Relaxed structures: Fm-3m Ir(110) on Ia-3 Dy2O3(110)

8 cells of Ir(110) on 1 of Dy2O3(110), with [1-12] along [1-1-1]; the film is strained by −2.5% and −2.5% in the plane and +1.9% along its normal. The learned potential PET-MAD placed the film on the substrate, for up to three pairs of terminations. DFT then relaxed up to 6 Å on each side of the interface, with the rest of the substrate held and the rest of the film rigid, and the same atoms of each slab alone.

The interface (Dy40Ir72O60), relaxed in r2SCAN+rVV10:
172
Lattice="9.1537 0 0 -3.0512 8.6302 0 0 0 43.2" pbc="T T F"
O 0.855 4.252 6.596
O 3.824 2.335 6.658
Dy 4.31 0.214 6.783
O 6.643 5.915 6.814
O 2.444 6.97 6.854
Dy 1.538 2.22 6.963
Dy 4.603 6.518 6.992
Dy -1.241 4.162 7.141
O 2.265 0.017 7.205
O -0.663 1.954 7.166
Dy 1.72 5.336 8.308
O 5.244 7.819 8.545
O 5.243 0.812 8.607
O 4.033 5.219 8.585
Dy -1.712 7.254 8.621
Dy 4.401 2.991 8.697
O 6.592 3.377 8.842
O -0.466 5.39 8.843
Dy 7.465 1.255 8.947
O 2.08 3.1 8.882
O 2.052 6.427 10.333
O -0.734 8.53 10.258
Dy 4.372 6.618 10.377
O -0.462 2.306 10.522
Dy 4.572 0 10.609
Dy -1.512 4.323 10.597
O 6.577 6.33 10.661
Dy 1.731 2.022 10.825
O 4.048 2.21 10.825
O 6.841 0.073 10.92
Dy -1.329 7.412 12.222
O 6.577 3.229 12.298
O 4.048 5.572 12.308
O -0.475 5.248 12.386
Dy 7.825 1.357 12.463
O 2.054 3.459 12.539
Dy 1.722 5.672 12.463
O 0.852 0.805 12.628
O 0.852 7.831 12.617
Dy 4.38 3.375 12.704
O 3.904 8.624 14.012
Dy 7.432 4.454 14.091
O -2.324 6.708 14.1
O 3.779 1.839 14.243
Dy 1.526 2.158 14.331
Dy 4.577 6.473 14.331
O -0.727 2.476 14.42
O 2.324 6.237 14.562
Dy 1.722 8.491 14.572
O 5.25 4.321 14.651
Dy 7.825 0.94 15.959
O 2.199 3.51 16.035
O -0.852 5.114 16.045
O 0.997 0.856 16.123
Dy 4.38 2.958 16.2
Dy -1.722 7.273 16.2
O 0.475 7.698 16.276
O 5.628 1.086 16.365
Dy 1.329 5.533 16.441
O 5.106 7.374 16.354
O 5.375 4.233 17.749
O 8.157 2.112 17.837
Dy 1.329 2.297 17.828
O 2.577 6.612 17.98
Dy 4.577 0 18.068
Dy -1.526 4.315 18.068
O 3.526 2.018 18.157
Dy 4.774 6.334 18.309
O -2.054 6.518 18.299
O 0.727 4.397 18.388
Dy 4.774 3.085 19.692
O 1.002 1.25 19.769
O 0.483 7.556 19.794
O 5.624 0.918 19.873
Dy 7.819 1.337 19.904
Dy 1.727 5.681 19.943
O 5.099 7.76 20.032
O 6.946 3.505 20.068
O 3.9 5.104 20.105
Dy -1.724 7.694 20.163
O 0.859 4.346 21.513
Dy 4.396 0.129 21.608
O 3.802 2.376 21.575
O 6.833 6.187 21.711
Dy 1.54 2.177 21.788
Dy 4.564 6.418 21.842
O 2.333 6.793 21.895
O 8.452 1.912 21.968
Dy -1.336 4.173 22.012
O 2.205 0.026 22.123
Dy 1.66 5.33 23.47
O 5.333 0.833 23.551
O 6.611 3.313 23.623
O 3.977 5.147 23.582
Dy -1.698 7.337 23.614
O 5.241 7.7 23.551
Dy 4.383 2.954 23.67
O 2.067 3.135 23.705
O -0.571 5.418 23.697
Dy 7.513 1.138 23.774
Ir 5.222 0.968 25.69
Ir 2.175 3.138 25.73
Ir 6.785 3.207 25.697
Ir -0.806 5.347 25.729
Ir 3.763 5.337 25.667
Ir 5.275 7.506 25.686
Ir 0.703 1.017 25.767
Ir 0.695 7.504 25.766
Ir 7.547 1.026 26.989
Ir 4.493 3.165 27.003
Ir 1.465 5.333 27.003
Ir 6.042 5.341 27.038
Ir -1.595 7.491 27.005
Ir 2.978 7.471 27.035
Ir 2.961 1.006 27.064
Ir -0.084 3.163 27.054
Ir 3.746 5.323 28.347
Ir 5.268 1.01 28.359
Ir 2.213 3.172 28.39
Ir 6.783 3.168 28.357
Ir -0.83 5.335 28.387
Ir 5.265 7.498 28.358
Ir 0.677 1.008 28.468
Ir 0.687 7.479 28.465
Ir 2.979 1.017 29.814
Ir 7.537 1.018 29.807
Ir -0.086 3.177 29.812
Ir 4.503 3.17 29.8
Ir 1.46 5.317 29.806
Ir 6.026 5.329 29.804
Ir -1.608 7.48 29.811
Ir 2.986 7.478 29.804
Ir 0.686 1.012 31.186
Ir 5.263 1.012 31.186
Ir 2.212 3.169 31.186
Ir 6.788 3.169 31.186
Ir -0.84 5.327 31.186
Ir 3.737 5.327 31.186
Ir 0.686 7.484 31.186
Ir 5.263 7.484 31.186
Ir 2.975 1.011 32.523
Ir 7.551 1.011 32.523
Ir -0.077 3.169 32.523
Ir 4.5 3.169 32.523
Ir 1.449 5.326 32.523
Ir 6.026 5.326 32.523
Ir -1.602 7.484 32.523
Ir 2.975 7.484 32.523
Ir 0.687 1.01 33.92
Ir 5.264 1.01 33.92
Ir 2.212 3.168 33.92
Ir 6.789 3.168 33.92
Ir -0.839 5.326 33.92
Ir 3.738 5.326 33.92
Ir 0.687 7.483 33.92
Ir 5.264 7.483 33.92
Ir 2.977 1.01 35.333
Ir 7.554 1.01 35.333
Ir -0.074 3.167 35.333
Ir 4.503 3.167 35.333
Ir 1.451 5.325 35.333
Ir 6.028 5.325 35.333
Ir -1.6 7.483 35.333
Ir 2.977 7.483 35.333
Ir 0.69 1.008 36.58
Ir 5.267 1.008 36.58
Ir 2.215 3.166 36.58
Ir 6.792 3.166 36.58
Ir -0.836 5.323 36.58
Ir 3.741 5.323 36.58
Ir 0.69 7.481 36.58
Ir 5.267 7.481 36.58

The strained slab of Fm-3m Ir(110) alone (Ir72), relaxed in r2SCAN+rVV10:
72
Lattice="9.1537 0 0 -3.0512 8.6302 0 0 0 24" pbc="T T F"
Ir 0.675 0.999 6.597
Ir 5.251 1 6.596
Ir 2.201 3.156 6.596
Ir 6.776 3.157 6.597
Ir -0.852 5.315 6.597
Ir 3.726 5.314 6.597
Ir 0.674 7.472 6.597
Ir 5.252 7.471 6.597
Ir 2.962 0.999 7.845
Ir 7.539 0.999 7.843
Ir -0.089 3.157 7.843
Ir 4.488 3.157 7.845
Ir 1.437 5.314 7.843
Ir 6.014 5.314 7.845
Ir -1.614 7.472 7.846
Ir 2.962 7.472 7.843
Ir 0.673 1 9.277
Ir 5.25 0.999 9.277
Ir 2.199 3.157 9.277
Ir 6.776 3.157 9.277
Ir -0.852 5.314 9.277
Ir 3.725 5.315 9.277
Ir 0.674 7.472 9.277
Ir 5.25 7.473 9.277
Ir 2.962 1 10.653
Ir 7.538 1 10.654
Ir -0.09 3.158 10.654
Ir 4.487 3.158 10.653
Ir 1.436 5.315 10.654
Ir 6.013 5.315 10.654
Ir -1.615 7.473 10.654
Ir 2.962 7.473 10.654
Ir 0.673 1 12.01
Ir 5.25 1 12.01
Ir 2.199 3.158 12.01
Ir 6.775 3.158 12.01
Ir -0.853 5.315 12.01
Ir 3.724 5.315 12.01
Ir 0.673 7.473 12.01
Ir 5.25 7.473 12.01
Ir 2.961 0.999 13.348
Ir 7.538 0.999 13.348
Ir -0.09 3.157 13.348
Ir 4.487 3.157 13.348
Ir 1.436 5.314 13.348
Ir 6.013 5.314 13.348
Ir -1.615 7.472 13.348
Ir 2.961 7.472 13.348
Ir 0.674 0.999 14.744
Ir 5.251 0.999 14.744
Ir 2.199 3.156 14.744
Ir 6.776 3.156 14.744
Ir -0.852 5.314 14.744
Ir 3.725 5.314 14.744
Ir 0.674 7.471 14.744
Ir 5.251 7.471 14.744
Ir 2.964 0.998 16.157
Ir 7.541 0.998 16.157
Ir -0.088 3.156 16.157
Ir 4.489 3.156 16.157
Ir 1.438 5.313 16.157
Ir 6.015 5.313 16.157
Ir -1.613 7.471 16.157
Ir 2.964 7.471 16.157
Ir 0.677 0.996 17.404
Ir 5.254 0.996 17.404
Ir 2.202 3.154 17.404
Ir 6.779 3.154 17.404
Ir -0.849 5.311 17.404
Ir 3.728 5.311 17.404
Ir 0.677 7.469 17.404
Ir 5.254 7.469 17.404

The interface (Dy40Ir72O60), relaxed in r2SCAN+rVV10:
172
Lattice="9.1537 0 0 -3.0512 8.6302 0 0 0 43.2" pbc="T T F"
O 5.145 0.819 6.658
Dy 1.732 5.115 6.701
O 3.921 5.131 6.741
O 5.414 7.994 6.669
Dy 4.372 2.923 6.903
O -0.434 5.513 6.866
Dy -1.75 7.255 6.92
O 2.042 3.065 6.99
Dy 7.298 1.181 7.08
O 6.482 3.267 7.054
Dy 4.388 6.594 8.284
O -0.758 8.537 8.288
O 2.034 6.392 8.414
Dy -1.495 4.277 8.538
O -0.49 2.267 8.572
Dy 1.499 8.612 8.604
O 6.594 6.322 8.692
O 6.784 0.093 8.939
Dy 1.683 2.012 8.891
O 4.015 2.174 8.93
O 4.064 5.603 10.33
Dy -1.329 7.393 10.305
O 6.587 3.245 10.353
O -0.474 5.253 10.436
Dy 7.806 1.363 10.516
Dy 1.725 5.671 10.532
O 2.048 3.466 10.602
O 0.847 0.788 10.692
O 0.833 7.826 10.675
Dy 4.392 3.39 10.754
Dy 7.432 4.454 12.146
O 3.904 8.624 12.067
O -2.324 6.708 12.156
O 3.779 1.839 12.298
Dy 1.526 2.158 12.387
Dy 4.577 6.473 12.387
O -0.727 2.476 12.475
O 2.324 6.237 12.618
Dy 1.722 8.491 12.628
O 5.25 4.321 12.706
Dy 7.825 0.94 14.014
O 2.199 3.51 14.09
O -0.852 5.114 14.101
O 0.997 0.856 14.179
Dy 4.38 2.958 14.255
Dy -1.722 7.273 14.255
O 0.475 7.698 14.332
O 5.628 1.086 14.42
O 5.106 7.374 14.41
Dy 1.329 5.533 14.496
O 5.375 4.233 15.804
O 8.157 2.112 15.893
Dy 1.329 2.297 15.883
O 2.577 6.612 16.035
Dy 4.577 0 16.124
Dy -1.526 4.315 16.124
O 3.526 2.018 16.212
O 0.727 4.397 16.444
Dy 4.774 6.334 16.365
O -2.054 6.518 16.355
O 0.997 1.256 17.838
Dy 4.774 3.097 17.752
O 0.475 7.545 17.827
O 5.628 0.932 17.916
Dy 7.825 1.357 17.992
Dy 1.722 5.672 17.992
O 6.955 3.516 18.147
O 5.106 7.774 18.069
O 3.904 5.12 18.157
Dy -1.722 7.691 18.233
O 0.848 4.331 19.546
Dy 4.367 0.14 19.614
O 3.78 2.397 19.615
Dy 1.528 2.179 19.827
O 6.841 6.166 19.785
Dy 4.579 6.466 19.866
O 2.321 6.796 19.962
O 8.436 1.919 20.078
Dy -1.32 4.183 20.095
O 2.197 0.025 20.214
Dy 1.72 5.278 21.538
O 5.188 0.783 21.573
O 4.032 5.176 21.644
O 5.255 7.768 21.588
Dy 4.387 2.986 21.709
O 2.025 3.086 21.82
O 6.602 3.365 21.799
Dy -1.713 7.282 21.775
Dy 7.377 1.163 21.916
O -0.478 5.389 21.903
O 2.1 6.424 23.438
Dy 4.425 6.545 23.386
O -0.841 8.575 23.444
O -0.598 2.142 23.493
O 3.922 2.162 23.65
Dy -1.484 4.277 23.565
O 6.624 6.261 23.575
Dy 1.472 8.599 23.598
O 6.771 0.004 23.698
Dy 1.62 2.085 23.708
Ir 8.365 2.08 25.615
Ir 2.23 6.312 25.57
Ir 6.794 6.353 25.623
Ir -0.811 8.499 25.62
Ir 3.818 2.089 25.674
Ir 0.74 4.224 25.702
Ir 5.291 4.203 25.715
Ir 3.796 8.533 25.69
Ir 1.497 2.052 26.941
Ir 7.59 4.21 26.943
Ir 4.524 6.36 26.94
Ir 1.489 8.515 26.932
Ir 6.077 2.06 26.998
Ir 3.011 4.207 27.002
Ir -0.052 6.355 26.964
Ir 6.057 8.526 26.98
Ir 3.778 2.043 28.309
Ir 8.363 2.058 28.285
Ir 2.239 6.366 28.272
Ir 6.817 6.36 28.29
Ir -0.801 8.521 28.297
Ir 3.769 8.521 28.34
Ir 0.719 4.202 28.419
Ir 5.306 4.211 28.423
Ir 1.496 2.037 29.746
Ir -0.048 6.375 29.741
Ir 4.528 6.375 29.742
Ir 1.486 8.521 29.743
Ir 6.064 8.521 29.745
Ir 6.072 2.041 29.753
Ir 3.011 4.207 29.753
Ir 7.59 4.208 29.75
Ir 3.775 2.049 31.126
Ir 8.352 2.049 31.126
Ir 0.724 4.207 31.126
Ir 5.301 4.207 31.126
Ir 2.249 6.364 31.126
Ir 6.826 6.364 31.126
Ir -0.802 8.522 31.126
Ir 3.775 8.522 31.126
Ir 1.487 2.048 32.464
Ir 6.063 2.048 32.464
Ir 3.012 4.206 32.464
Ir 7.589 4.206 32.464
Ir -0.039 6.363 32.464
Ir 4.538 6.363 32.464
Ir 1.487 8.521 32.464
Ir 6.063 8.521 32.464
Ir 3.776 2.048 33.86
Ir 8.352 2.048 33.86
Ir 0.724 4.205 33.86
Ir 5.301 4.205 33.86
Ir 2.25 6.363 33.86
Ir 6.827 6.363 33.86
Ir -0.801 8.52 33.86
Ir 3.776 8.52 33.86
Ir 1.489 2.047 35.273
Ir 6.066 2.047 35.273
Ir 3.014 4.205 35.273
Ir 7.591 4.205 35.273
Ir -0.037 6.362 35.273
Ir 4.54 6.362 35.273
Ir 1.489 8.52 35.273
Ir 6.066 8.52 35.273
Ir 3.779 2.045 36.52
Ir 8.355 2.045 36.52
Ir 0.727 4.203 36.52
Ir 5.304 4.203 36.52
Ir 2.253 6.36 36.52
Ir 6.83 6.36 36.52
Ir -0.798 8.518 36.52
Ir 3.779 8.518 36.52
